Relaxed point defects in Ba5Ta4O15 (P-3m1)

Each is one defect in a periodic cell, named by the atoms that it adds and removes. Nearby atoms may have rearranged, and its site needn't be the most stable one. Unless it was free, the lattice is the bulk crystal's, which may come from another functional.

O in place of one Ba atom (Ba14O46Ta12, charge -3, atomic moments summing to 0.9 μB), loosely relaxed in r2SCAN:
72
Lattice="8.6996 5.0227 0 0 10.0454 0 0 0 11.8501" pbc="T T T"
O 2.939 10.011 0.013
Ta 5.82 6.655 1.168
Ta 8.676 11.761 1.163
Ta 2.747 11.607 1.262
O 0.821 0.982 1.678
O 4.547 10.975 2.107
O 2.813 3.297 2.206
O 4.304 5.823 2.193
O 1.417 5.864 2.234
O 5.716 8.339 2.21
O 8.682 13.33 2.244
O 7.312 10.88 2.251
Ba 5.783 3.343 2.414
O 7.048 5.912 2.374
Ba 2.905 8.256 2.423
Ba 8.641 8.405 2.45
O 2.317 10.699 2.925
Ta 2.879 4.995 3.648
Ta 0.053 10.026 3.601
Ta 5.727 10.071 3.628
O 0.108 1.608 4.515
O 4.28 4.13 4.522
O 7.263 4.272 4.482
O 2.973 6.623 4.542
O 7.131 9.161 4.501
O 4.307 9.287 4.529
O 1.435 4.244 4.557
O 1.27 9.01 4.584
O 5.833 11.684 4.559
Ba 5.819 6.675 5.009
Ba 8.65 11.708 5.035
Ba 2.924 1.724 5.183
Ba 5.815 3.362 6.734
Ba 2.868 8.362 6.7
Ba 8.67 8.355 6.719
O 4.325 5.792 7.227
O 1.487 5.894 7.229
O 7.282 5.854 7.23
O 5.749 8.389 7.239
O 7.221 10.816 7.239
O 2.819 3.381 7.288
O 1.411 10.811 7.265
O 4.38 10.88 7.281
O 8.623 13.417 7.257
Ta 2.876 5.04 8.127
Ta 5.794 10.021 8.135
Ta 8.668 5.005 8.154
Ba 2.872 1.661 9.381
Ba 5.79 6.677 9.354
Ba 8.668 11.718 9.357
O 1.363 4.221 9.523
O 4.334 4.168 9.548
O 7.152 4.162 9.491
O 2.9 6.718 9.536
O 8.675 6.759 9.482
O 1.468 9.161 9.515
O 5.79 11.737 9.542
O 4.3 9.197 9.563
O 7.232 9.18 9.552
Ta 0.001 3.284 10.623
Ta 5.787 3.347 10.627
Ta 2.836 8.378 10.619
O 1.508 2.589 11.717
O 4.334 2.523 11.786
Ba 2.876 4.985 11.815
O 5.738 5.018 11.81
O 1.464 7.452 11.797
O 4.312 7.516 11.794
O 7.205 7.561 11.826
Ba 5.774 10.038 11.811
O 8.673 10.029 11.814
O 7.21 12.495 11.806

O in place of one Ta atom (Ba15O46Ta11, charge -1), loosely relaxed in r2SCAN:
72
Lattice="8.6996 5.0227 0 0 10.0454 0 0 0 11.8501" pbc="T T T"
Ba 8.698 5.029 0.183
Ta 2.981 1.73 1.24
Ta 5.714 6.752 1.24
Ta 8.697 11.628 1.239
O 3.015 3.397 2.23
O 1.429 5.747 2.229
O 4.258 5.944 2.232
O 7.064 5.973 2.243
O 5.685 8.417 2.231
O 7.272 10.765 2.231
O 4.443 10.965 2.228
O 1.64 0.954 2.257
O 8.697 13.179 2.255
Ba 5.969 3.455 2.541
Ba 8.698 8.177 2.54
Ba 2.724 8.479 2.54
Ta 2.897 5.028 3.687
Ta 5.798 10.051 3.687
O 8.696 5.031 4.274
O 4.397 4.31 4.547
O 2.77 6.687 4.549
O 7.17 9.111 4.547
O 4.297 9.333 4.55
O 5.924 11.709 4.549
O 1.525 4.089 4.55
O 0.001 1.394 4.745
O 1.2 9.354 4.749
O 7.484 4.338 4.753
Ba 2.862 1.659 5.086
Ba 5.834 6.682 5.089
Ba 8.696 11.77 5.088
Ba 5.789 3.345 6.815
Ba 0.002 3.369 6.813
Ba 2.914 8.369 6.812
O 2.932 3.389 7.236
O 1.462 5.82 7.243
O 4.303 5.877 7.234
O 5.768 8.412 7.236
O 7.235 10.844 7.235
O 4.396 10.899 7.242
O 1.432 0.832 7.315
O 7.269 5.857 7.323
O -0.001 8.398 7.316
Ta 2.901 5.029 8.112
Ta 5.802 10.051 8.112
Ta 0.002 0.004 8.172
Ba 2.912 1.686 9.361
Ba 0 6.69 9.363
Ba 5.788 6.709 9.363
O 1.427 4.144 9.525
O 4.401 4.194 9.524
O 2.873 6.746 9.526
O 4.298 9.215 9.525
O 7.274 9.169 9.524
O 5.828 11.768 9.527
O 0.002 1.668 9.609
O 7.261 4.197 9.609
O 1.439 9.221 9.61
Ta 0 3.326 10.628
Ta 5.824 3.369 10.628
Ta 2.875 8.391 10.628
O 1.469 2.543 11.835
O 4.381 2.537 11.761
O 0.001 4.993 11.761
Ba 2.899 5.03 11.81
O 5.765 5.031 11.833
O 1.464 7.512 11.836
O 4.319 7.559 11.761
O 7.23 7.569 11.832
O 2.931 10.054 11.835
Ba 5.799 10.051 11.81
O 7.236 12.533 11.835

O in place of one Ta atom (Ba15O46Ta11, charge -3), loosely relaxed in r2SCAN:
72
Lattice="8.6996 5.0227 0 0 10.0454 0 0 0 11.8501" pbc="T T T"
Ba 2.731 4.935 0.023
O 5.717 4.941 0.012
O 1.45 7.618 0.021
O 2.968 9.966 0.01
Ba 5.977 9.957 0.019
O 7.251 12.643 0.018
O 1.674 2.38 0.073
O 7.025 7.391 0.069
O 4.271 7.455 0.095
O 4.431 12.467 0.091
O 0 5.225 0.174
Ta 0.002 6.74 1.246
Ta 5.769 6.67 1.246
Ta 2.928 11.694 1.244
O 4.269 5.764 2.303
O 7.177 5.817 2.325
O 1.52 10.84 2.323
O 4.425 10.787 2.305
O 8.698 13.491 2.312
O 2.944 3.254 2.364
Ba -0.001 3.359 2.379
O 1.437 5.969 2.364
O 5.755 8.277 2.362
O 7.26 10.996 2.362
Ba 5.797 3.349 2.515
Ba 2.904 8.371 2.516
Ta 2.933 5.057 3.742
Ta 5.765 10.08 3.74
Ta 8.697 15.04 3.723
O 0.002 1.671 4.511
O 1.461 4.213 4.535
O 7.241 9.238 4.526
O 1.416 9.212 4.623
O 5.748 11.698 4.65
O 7.283 14.237 4.63
O 4.318 4.209 4.652
O 2.95 6.675 4.652
O 4.383 9.234 4.657
Ba 2.895 1.713 5.089
Ba 0.001 6.728 5.098
Ba 5.802 6.735 5.084
Ba 8.696 8.412 6.595
Ba 5.815 3.378 6.8
Ba 2.895 8.404 6.8
O 7.27 5.868 7.145
O 1.446 10.863 7.141
O 1.542 5.934 7.249
O 7.166 10.934 7.229
O 2.803 3.417 7.323
O 4.393 5.832 7.308
O 5.854 8.439 7.316
O 4.318 10.881 7.316
O 8.681 13.362 7.263
Ta 0.002 0.043 8.014
Ta 2.928 5.089 8.149
Ta 5.778 10.114 8.144
O 0.017 3.667 9.321
Ba 2.688 1.719 9.431
Ba 6.016 6.748 9.429
Ba 8.695 11.807 9.397
O 0.008 1.17 9.532
O 1.648 9.06 9.452
O 7.046 14.101 9.454
O 4.228 4.066 9.644
O 1.272 4.42 9.599
O 4.47 9.103 9.65
O 7.428 9.429 9.583
O 2.955 6.605 9.659
O 5.768 11.629 9.654
Ta 5.748 3.321 10.66
Ta 2.956 8.345 10.659
Ba 0.001 0.136 11.828

O in place of one Ta atom (Ba15O46Ta11, charge -5), loosely relaxed in r2SCAN:
72
Lattice="8.6996 5.0227 0 0 10.0454 0 0 0 11.8501" pbc="T T T"
Ba -0.001 0.083 0.089
O 1.617 2.402 0.116
O 5.753 4.988 0.073
O 0.006 5.228 0.129
O 7.075 7.424 0.113
O 4.296 7.515 0.06
O 1.451 7.605 0.074
O 2.952 10.014 0.072
O 4.397 12.541 0.054
O 7.24 12.615 0.076
Ta 5.77 6.699 1.22
Ta 2.926 11.724 1.218
Ta 8.698 11.748 1.235
O 2.957 3.303 2.345
O 4.271 5.821 2.305
O 5.738 8.325 2.346
O 4.424 10.848 2.31
O 8.696 13.49 2.325
Ba 0.001 3.357 2.369
O 1.428 5.947 2.362
O 7.177 5.858 2.37
O 1.522 10.879 2.368
O 7.27 10.968 2.361
Ba 5.797 3.359 2.501
Ba 2.899 8.383 2.501
Ta 2.933 5.051 3.719
Ta 5.764 10.073 3.719
Ta 8.697 15.064 3.743
O 1.471 4.201 4.521
O 7.231 9.226 4.514
O 4.344 4.237 4.623
O 2.932 6.679 4.624
O 8.698 6.688 4.59
O 1.409 9.204 4.623
O 4.358 9.258 4.631
O 5.767 11.701 4.625
O 7.292 14.224 4.632
Ba 5.797 6.695 5.135
Ba 0 6.751 5.079
Ba 2.898 11.716 5.131
Ba 0.001 3.513 6.629
Ba 5.769 3.338 6.834
Ba 2.931 8.368 6.835
O 2.945 3.43 7.186
O 7.207 5.641 7.202
O 1.513 5.897 7.185
O 5.773 8.453 7.186
O 1.482 10.679 7.19
O 7.18 10.935 7.181
O 4.402 5.956 7.33
O 0.013 8.285 7.319
O 4.287 10.959 7.336
Ta 2.905 5.057 8.116
Ta 0.001 9.987 8.079
Ta 5.8 10.08 8.117
O 8.696 7.329 8.757
Ba 2.68 1.835 9.38
Ba 0.002 6.452 9.417
Ba 6.013 6.856 9.379
O 1.779 4.423 9.525
O 6.928 9.454 9.525
O 4.472 4.252 9.562
O 2.978 6.801 9.567
O 1.445 9.116 9.6
O 4.24 9.258 9.565
O 5.703 11.822 9.566
O 7.268 14.113 9.6
O 8.687 6.234 9.707
Ta 5.808 3.369 10.612
Ta 2.893 8.394 10.614
Ba 2.776 4.965 11.796
Ba 5.927 9.986 11.792

O in place of one Ta atom (Ba15O46Ta11, charge -7), loosely relaxed in r2SCAN:
72
Lattice="8.6996 5.0227 0 0 10.0454 0 0 0 11.8501" pbc="T T T"
Ba 0 0.001 0.061
Ba 2.901 5.02 0.055
O 5.789 5.005 0.091
O 1.478 7.539 0.1
O 4.34 7.555 0.092
O 2.897 10.025 0.092
Ba 5.807 10.047 0.061
O 4.375 12.553 0.095
O 7.245 12.578 0.088
O 1.576 2.451 0.174
O 7.137 7.453 0.174
O 8.696 10.186 0.172
Ta 0.007 6.697 1.215
Ta 5.799 6.701 1.215
Ta 2.898 11.717 1.215
O 4.299 5.833 2.339
O 4.394 10.856 2.349
O 8.698 13.45 2.343
Ba 0 3.35 2.371
O 2.958 3.304 2.372
O 7.18 5.834 2.379
O 1.441 5.931 2.378
O 5.738 8.33 2.371
O 1.514 10.855 2.369
O 7.258 10.96 2.371
Ba 5.801 3.349 2.504
Ba 2.901 8.372 2.503
Ta 2.949 5.051 3.733
Ta 5.749 10.076 3.732
Ta 8.697 15.013 3.734
O 0.015 1.634 4.521
O 1.484 4.211 4.521
O 7.213 9.219 4.506
O 4.354 4.218 4.627
O 2.949 6.681 4.635
O 1.415 9.177 4.628
O 4.345 9.256 4.639
O 5.775 11.704 4.636
O 7.279 14.214 4.637
Ba 2.888 1.686 5.148
Ba 5.812 6.699 5.146
Ba 8.695 11.708 5.144
Ba 8.696 8.377 6.576
Ba 2.9 8.372 6.851
Ba 5.798 13.391 6.862
O 2.984 3.477 7.21
O 7.316 5.722 7.212
O 1.624 5.955 7.227
O 5.63 8.473 7.225
O 1.447 10.68 7.226
O 7.099 10.891 7.214
O 8.653 13.208 7.247
O 4.537 5.905 7.253
O 4.219 11.023 7.251
Ta 3.041 5.114 8.123
Ta 0.007 9.874 8.12
Ta 5.648 10.121 8.122
O 0.001 3.343 8.82
Ba 2.328 2.028 9.377
Ba 6.38 7.004 9.378
Ba 8.683 11.062 9.378
O 4.584 4.338 9.547
O 3.268 6.848 9.53
O 1.39 8.816 9.541
O 4.032 9.451 9.521
O 5.543 11.844 9.545
O 7.258 13.936 9.528
O 0.031 0.916 9.679
O 2.079 4.599 9.677
O 6.577 9.547 9.678
Ta 2.901 8.373 10.55
Ta 5.8 13.391 10.563

O in place of one Ta atom (Ba15O46Ta11, charge -2, atomic moments summing to 0.9 μB), loosely relaxed in r2SCAN:
72
Lattice="8.6996 5.0227 0 0 10.0454 0 0 0 11.8501" pbc="T T T"
O 5.711 4.948 0.006
O 1.459 7.629 0.013
O 2.984 9.974 0.003
O 7.244 12.65 0.013
O 1.672 2.399 0.066
Ba 2.771 4.959 0.054
O 0.004 5.257 0.123
O 7.027 7.416 0.064
O 4.278 7.456 0.072
Ba 5.929 9.981 0.056
O 4.424 12.473 0.072
Ta 5.781 6.685 1.248
Ta 2.917 11.709 1.248
Ta 0 6.732 1.256
O 4.26 5.778 2.305
O 7.176 5.82 2.315
O 1.438 5.964 2.347
O 1.524 10.843 2.313
O 4.438 10.802 2.309
O 7.264 10.988 2.347
O 8.699 13.502 2.297
O 2.95 3.267 2.353
Ba 0.001 3.356 2.359
O 5.747 8.289 2.355
Ba 5.796 3.351 2.526
Ba 2.902 8.374 2.527
Ta 2.934 5.058 3.748
Ta 5.764 10.08 3.748
Ta 8.698 15.034 3.716
O 0.003 1.674 4.494
O 1.457 4.208 4.527
O 7.245 9.229 4.519
O 1.418 9.215 4.619
O 7.283 14.24 4.627
O 4.319 4.21 4.654
O 2.924 6.674 4.661
O 4.382 9.235 4.663
O 5.781 11.697 4.662
Ba 2.889 1.713 5.057
Ba 0.001 6.713 5.112
Ba 5.81 6.736 5.06
Ba 0.002 3.378 6.554
Ba 5.833 3.371 6.777
Ba 2.872 8.395 6.776
O 1.444 0.838 7.137
O 7.263 5.876 7.148
O 4.394 5.846 7.257
O 1.515 5.877 7.325
O 5.852 8.43 7.347
O 4.313 10.883 7.264
O 7.194 10.884 7.316
O 8.691 13.372 7.27
O 2.829 3.408 7.351
Ta 0.003 0.062 8.009
Ta 2.99 5.091 8.144
Ta 5.716 10.114 8.144
O 8.689 8.673 9.308
Ba 2.731 1.69 9.423
Ba 5.973 6.714 9.424
Ba 8.699 11.849 9.399
O 0.009 1.221 9.532
O 1.638 9.087 9.469
O 7.06 14.115 9.471
O 4.225 4.088 9.64
O 1.15 4.303 9.647
O 4.474 9.117 9.642
O 2.935 6.589 9.654
O 7.526 9.332 9.652
O 5.778 11.614 9.653
Ta 5.759 3.328 10.676
Ta 2.944 8.351 10.676
Ba 0 0.132 11.829

O in place of one Ta atom (Ba15O46Ta11, charge -4, atomic moments summing to 0.9 μB), loosely relaxed in r2SCAN:
72
Lattice="8.6996 5.0227 0 0 10.0454 0 0 0 11.8501" pbc="T T T"
O 4.273 7.498 0.014
O 4.417 12.525 0.011
Ba 0 0.095 0.09
O 1.638 2.381 0.1
O 5.74 4.977 0.07
O 0.005 5.233 0.107
O 7.051 7.398 0.088
O 1.438 7.612 0.051
O 2.963 10.006 0.063
O 7.252 12.621 0.051
Ta 5.766 6.684 1.229
Ta 2.931 11.709 1.226
Ta 8.698 11.74 1.231
O 2.965 3.302 2.322
O 4.254 5.822 2.295
O 1.425 5.936 2.345
O 5.734 8.325 2.319
O 4.441 10.845 2.3
O 7.271 10.959 2.343
O 8.696 13.491 2.332
Ba 0.002 3.344 2.362
O 7.164 5.852 2.363
O 1.535 10.873 2.363
Ba 5.798 3.347 2.503
Ba 2.898 8.37 2.503
Ta 2.93 5.036 3.712
Ta 5.767 10.059 3.714
Ta 8.699 15.039 3.751
O 1.472 4.178 4.521
O 7.234 9.208 4.512
O 4.343 4.222 4.611
O 2.919 6.663 4.619
O 8.696 6.681 4.566
O 1.418 9.218 4.65
O 4.363 9.236 4.618
O 5.774 11.686 4.621
O 7.286 14.236 4.657
Ba 0 6.683 5.048
Ba 5.797 6.683 5.107
Ba 2.902 11.703 5.104
Ba 0.001 3.366 6.646
Ba 5.768 3.333 6.801
Ba 2.94 8.355 6.803
O 2.975 3.396 7.172
O 1.493 5.852 7.163
O 5.771 8.42 7.168
O 7.19 10.912 7.158
O 1.389 0.803 7.291
O 7.288 5.789 7.307
O 4.398 5.933 7.306
O 0.025 8.284 7.261
O 4.276 10.914 7.31
Ta 2.897 5.028 8.073
Ta 0.005 9.915 8.118
Ta 5.807 10.054 8.068
O 8.673 7.751 9.335
Ba 2.825 1.785 9.39
Ba 0.001 6.413 9.403
Ba 5.875 6.813 9.388
O 1.792 4.364 9.498
O 2.903 6.818 9.53
O 6.909 9.42 9.503
O 5.765 11.849 9.521
O 4.485 4.261 9.56
O 1.412 9.215 9.62
O 4.224 9.251 9.556
O 7.299 14.218 9.623
O 0.014 1.392 9.683
Ta 5.818 3.371 10.623
Ta 2.881 8.391 10.625
Ba 2.775 4.945 11.798
Ba 5.924 9.97 11.798

O in place of one Ta atom (Ba15O46Ta11, charge -6, atomic moments summing to 0.9 μB), loosely relaxed in r2SCAN:
72
Lattice="8.6996 5.0227 0 0 10.0454 0 0 0 11.8501" pbc="T T T"
Ba 2.864 4.999 0.031
Ba 8.698 5.065 0.036
Ba 5.842 10.024 0.035
O 5.763 4.999 0.083
O 7.109 7.437 0.15
O 4.322 7.537 0.085
O 1.468 7.561 0.088
O 2.917 10.02 0.087
O 8.698 10.218 0.148
O 4.39 12.533 0.085
O 7.249 12.6 0.085
O 1.602 2.437 0.15
Ta 0.005 6.708 1.226
Ta 5.79 6.695 1.225
Ta 2.907 11.713 1.224
Ba 0.001 3.349 2.339
O 4.287 5.827 2.341
O 0 8.441 2.346
O 2.961 3.301 2.365
O 7.174 5.833 2.373
O 1.438 5.935 2.37
O 5.738 8.326 2.365
O 1.517 10.858 2.365
O 4.405 10.85 2.352
O 7.261 10.961 2.366
Ba 5.8 3.348 2.512
Ba 2.9 8.373 2.511
Ta 2.942 5.048 3.729
Ta 5.758 10.069 3.73
Ta 8.697 15.023 3.731
O 0.011 1.653 4.513
O 1.468 4.202 4.507
O 7.229 9.21 4.5
O 4.341 4.215 4.636
O 2.936 6.672 4.644
O 1.414 9.195 4.637
O 4.358 9.249 4.647
O 5.785 11.694 4.644
O 7.284 14.226 4.646
Ba 5.776 6.68 5.146
Ba 2.928 11.707 5.144
Ba 8.695 11.753 5.142
Ba 0.003 3.359 6.478
Ba 2.901 8.374 6.866
Ba 5.8 13.389 6.874
O 2.939 3.441 7.208
O 7.304 5.772 7.214
O 1.579 5.932 7.223
O 5.665 8.447 7.226
O 1.448 10.733 7.225
O 7.151 10.87 7.214
O 4.495 5.881 7.305
O 4.26 10.997 7.315
O 8.653 13.257 7.308
Ta 2.974 5.071 8.134
Ta 0.004 9.958 8.137
Ta 5.723 10.083 8.14
O 8.68 8.349 8.705
Ba 2.516 1.911 9.375
Ba 6.179 6.897 9.374
Ba 8.692 11.281 9.376
O 4.521 4.266 9.561
O 3.158 6.818 9.552
O 1.423 8.937 9.562
O 4.124 9.375 9.559
O 5.644 11.818 9.567
O 7.238 14.029 9.558
O 0.02 1.051 9.668
O 1.972 4.528 9.66
O 6.701 9.484 9.667
Ta 2.903 8.374 10.588
Ta 5.801 13.39 10.596

Ba in place of one O atom (Ba16O44Ta12, charge +2, atomic moments summing to 1.6 μB), loosely relaxed in r2SCAN:
72
Lattice="8.6996 5.0227 0 0 10.0454 0 0 0 11.8501" pbc="T T T"
O 1.519 2.381 0.043
O 0.034 4.947 0.024
Ba 2.881 5.052 0.018
O 7.207 7.563 0.007
Ba 5.996 10.086 0.002
O 7.23 12.577 0.006
O 4.386 2.671 0.079
Ba 2.547 9.697 0.291
Ta 0.06 6.756 1.224
Ta 5.727 6.76 1.253
Ta 2.908 2.039 1.441
O 0.115 8.468 2.165
O 5.724 8.455 2.217
O 4.24 10.896 2.192
O 2.958 3.673 2.323
O 7.147 5.946 2.269
O 4.337 6.007 2.345
O 7.268 10.962 2.25
O 1.45 0.991 2.399
O 1.401 5.953 2.359
Ba 5.854 3.414 2.518
Ba 8.647 8.438 2.537
Ba 2.925 8.219 2.928
Ta 0.026 0.06 3.739
Ta 5.811 10.086 3.702
Ta 2.898 5.038 3.854
O 5.755 11.734 4.529
O 7.308 14.233 4.538
O 1.484 4.156 4.634
O 4.351 4.227 4.628
O 8.612 6.696 4.621
O 4.42 9.264 4.637
O 7.222 9.288 4.57
O 1.402 9.28 4.665
O 2.866 6.665 4.775
Ba 5.838 6.69 5.123
Ba 2.905 11.699 5.136
Ba 8.671 11.721 5.13
Ba 2.904 8.405 6.723
Ba 8.688 8.355 6.746
Ba 5.833 13.373 6.717
O 2.921 3.25 7.198
O 1.439 5.741 7.231
O 4.329 5.804 7.223
O 7.304 5.786 7.246
O 4.387 10.829 7.248
O 7.222 10.878 7.244
O 0.058 8.359 7.315
O 5.825 8.373 7.275
O 1.426 10.833 7.292
Ta 2.901 4.923 7.996
Ta 0.003 10.011 8.141
Ta 5.818 10.036 8.094
Ba 2.903 1.698 9.24
Ba 5.891 6.602 9.265
Ba 8.66 11.667 9.345
O 1.429 4.021 9.544
O 4.375 4.084 9.503
O 2.824 6.286 9.526
O 8.693 6.626 9.644
O 1.606 9.136 9.61
O 4.4 9.216 9.565
O 7.31 9.158 9.566
O 5.778 11.679 9.612
O 7.223 14.191 9.582
Ta 3.061 8.009 10.156
Ta 0.003 3.327 10.605
Ta 5.732 13.349 10.602
O 1.41 7.389 11.734
O 5.706 5.134 11.821
Ba 8.254 5.079 11.826
O 4.246 7.604 11.752

Ba in place of one O atom (Ba16O44Ta12, charge +4), loosely relaxed in r2SCAN:
72
Lattice="8.6996 5.0227 0 0 10.0454 0 0 0 11.8501" pbc="T T T"
O 4.311 2.507 0.028
O 5.788 5.042 0.041
Ba 8.657 5.005 0.008
Ba 2.889 5.06 0.01
O 1.422 7.524 0.04
O 2.879 10.071 0.032
O 4.34 7.579 0.073
O 7.201 12.536 0.07
Ta 2.749 1.754 1.122
Ta 5.758 6.684 1.225
Ta 8.684 11.753 1.223
O 1.392 0.91 2.253
O 2.794 3.355 2.251
O 1.394 5.851 2.267
O 4.382 5.908 2.323
O 7.224 5.898 2.264
O 5.899 8.413 2.284
Ba 8.689 8.367 2.286
O 7.255 10.767 2.275
O 4.181 10.986 2.295
O 8.666 13.334 2.321
Ba 5.769 3.448 2.491
Ba 2.793 8.334 2.496
Ta 5.535 10.194 3.229
Ta 2.704 4.97 3.736
Ta 8.639 5.194 3.734
O 4.639 9.141 4.496
O 6.014 11.483 4.501
O 4.14 4.09 4.568
O 1.206 4.291 4.611
O 7.264 4.25 4.572
O 2.842 6.632 4.571
O 8.483 6.835 4.603
O 1.417 9.414 4.57
Ba 5.565 6.326 5.08
Ba 0.184 7.052 5.09
Ba 2.911 11.699 5.144
Ba 7.195 9.198 5.346
Ba 2.988 8.387 6.791
Ba 5.825 13.292 6.794
O 7.207 10.81 7.246
Ba 0.491 3.075 7.299
O 1.533 5.805 7.318
O 7.336 5.82 7.311
O 4.371 5.874 7.306
O 5.807 8.43 7.256
O 1.488 10.752 7.347
O 4.405 10.851 7.27
O 8.683 13.365 7.307
O 3.031 3.375 7.352
Ta 2.979 5.058 8.189
Ta 0.002 9.961 8.183
Ta 5.778 10.052 8.216
Ba 0.029 6.66 9.358
Ba 5.844 6.685 9.359
Ba 2.95 11.685 9.418
O 0.019 1.705 9.6
O 1.428 4.147 9.603
O 4.386 4.196 9.646
O 2.931 6.719 9.632
O 1.458 9.164 9.645
O 4.321 9.191 9.592
O 7.252 9.2 9.568
O 5.8 11.747 9.587
O 7.238 14.191 9.63
Ta 5.795 3.356 10.644
Ta 2.888 8.365 10.644
Ta 8.649 8.395 10.633
Ba 5.788 10.048 11.747
O 1.399 2.533 11.843
O 7.237 7.545 11.84
O 8.678 10.042 11.838

Ba in place of one O atom (Ba16O44Ta12, charge -2), loosely relaxed in r2SCAN:
72
Lattice="8.6996 5.0227 0 0 10.0454 0 0 0 11.8501" pbc="T T T"
O 4.366 2.635 0.009
O 1.401 2.679 0.026
Ba 8.445 5.086 0.012
O 7.249 7.571 0.015
O 7.198 12.608 0.045
Ba 2.872 5.039 0.098
Ba 2.8 9.527 0.336
Ta 0.034 6.741 1.223
Ta 5.716 6.755 1.178
Ta 2.887 1.82 1.259
O 5.684 8.413 2.22
O 1.344 0.947 2.338
O 7.164 5.911 2.259
O 4.32 5.951 2.318
O 0.045 8.413 2.255
O 7.234 10.913 2.275
O 2.892 3.511 2.351
O 1.389 5.921 2.377
O 4.361 10.953 2.382
Ba 5.79 3.376 2.509
Ba 8.675 8.399 2.504
Ba 2.892 8.197 2.984
Ta 8.68 5.098 3.689
Ta 5.793 10.117 3.689
Ta 2.888 4.933 3.769
O 7.253 4.225 4.542
O 7.223 9.246 4.537
O 4.34 4.178 4.642
O 8.593 6.7 4.627
O 1.365 9.304 4.65
O 5.851 11.718 4.633
O 1.462 4.143 4.653
O 4.423 9.259 4.661
O 2.878 6.581 4.755
Ba 5.823 6.698 5.101
Ba 2.902 11.718 5.105
Ba 8.665 11.72 5.103
Ba 2.91 8.424 6.675
Ba 8.685 8.371 6.764
Ba 5.819 13.387 6.765
O 2.908 3.316 7.209
O 1.465 5.831 7.229
O 4.345 5.824 7.237
O 7.292 5.818 7.235
O 7.248 10.863 7.232
O 1.423 0.821 7.287
O 0.025 8.389 7.286
O 5.799 8.4 7.286
O 4.395 10.875 7.282
Ta 2.899 4.989 8.039
Ta 5.839 10.059 8.14
Ta 8.691 15.061 8.149
Ba 2.904 1.726 9.312
Ba 5.897 6.646 9.303
O 1.365 4.056 9.449
Ba 8.656 11.681 9.364
O 4.425 4.092 9.469
O 1.569 9.147 9.546
O 8.694 6.632 9.62
O 7.245 9.202 9.552
O 4.418 9.354 9.642
O 5.854 11.715 9.58
O 7.286 14.225 9.577
O 2.813 6.195 9.676
Ta 3.062 8.054 9.952
Ta 5.753 3.352 10.648
Ta 0.035 3.351 10.652
O 4.45 7.427 11.624
O 5.789 5.051 11.841
O 1.308 7.4 11.768
Ba 5.976 10.112 11.843
O 8.643 10.075 11.846

Ba in place of one O atom (Ba16O44Ta12, charge +3, atomic moments summing to 0.9 μB), loosely relaxed in r2SCAN:
72
Lattice="8.6996 5.0227 0 0 10.0454 0 0 0 11.8501" pbc="T T T"
O 0.063 4.989 -0.001
Ba 2.884 5.03 0.023
O 5.694 5.008 0.012
Ba 8.339 5.021 0.008
O 7.206 7.517 0
Ba 6.087 10.052 0.006
O 7.219 12.554 0.013
O 1.503 2.482 0.097
O 4.24 2.455 0.076
Ba 2.816 9.979 0.051
Ta 0.057 6.759 1.243
Ta 5.74 6.753 1.258
Ta 2.898 2.103 1.549
O 5.731 8.45 2.201
O 0.043 8.45 2.208
O 1.523 0.931 2.279
O 7.16 5.937 2.272
O 1.418 5.982 2.343
O 4.338 6 2.336
O 4.251 10.978 2.277
O 7.297 10.954 2.257
O 2.912 3.708 2.398
Ba 5.869 3.426 2.558
Ba 8.631 8.461 2.552
Ba 2.902 8.308 2.77
Ta 0.008 0.042 3.734
Ta 5.8 10.095 3.725
Ta 2.901 5.115 3.895
O 1.471 4.238 4.646
O 7.308 4.227 4.589
O 8.686 6.715 4.556
O 1.416 9.294 4.621
O 4.399 9.274 4.613
O 7.208 9.275 4.579
O 5.779 11.739 4.56
O 4.361 4.295 4.65
O 2.867 6.767 4.73
Ba 5.841 6.712 5.139
Ba 2.906 11.698 5.142
Ba 8.667 11.736 5.142
Ba 2.908 8.41 6.712
Ba 8.677 8.353 6.726
Ba 5.839 13.377 6.732
O 2.949 3.269 7.155
O 1.435 5.734 7.217
O 4.317 5.833 7.245
O 1.41 10.831 7.249
O 4.385 10.792 7.248
O 7.298 5.782 7.275
O 0.04 8.354 7.315
O 5.847 8.356 7.278
O 7.2 10.861 7.266
Ta 2.895 4.925 7.983
Ta 0.018 10.008 8.134
Ta 5.812 10 8.112
Ba 2.911 1.719 9.14
Ba 5.883 6.605 9.295
Ba 8.635 11.638 9.319
O 1.414 3.988 9.5
O 4.354 4.057 9.533
O 2.774 6.249 9.532
O 4.299 9.067 9.519
O 1.561 9.112 9.589
O 7.305 9.127 9.591
O 7.172 14.135 9.59
O 0.025 1.562 9.673
O 5.735 11.633 9.655
Ta 2.948 7.93 10.238
Ta 0.04 3.292 10.607
Ta 5.742 13.335 10.603
O 1.472 7.521 11.772
O 4.25 7.558 11.751
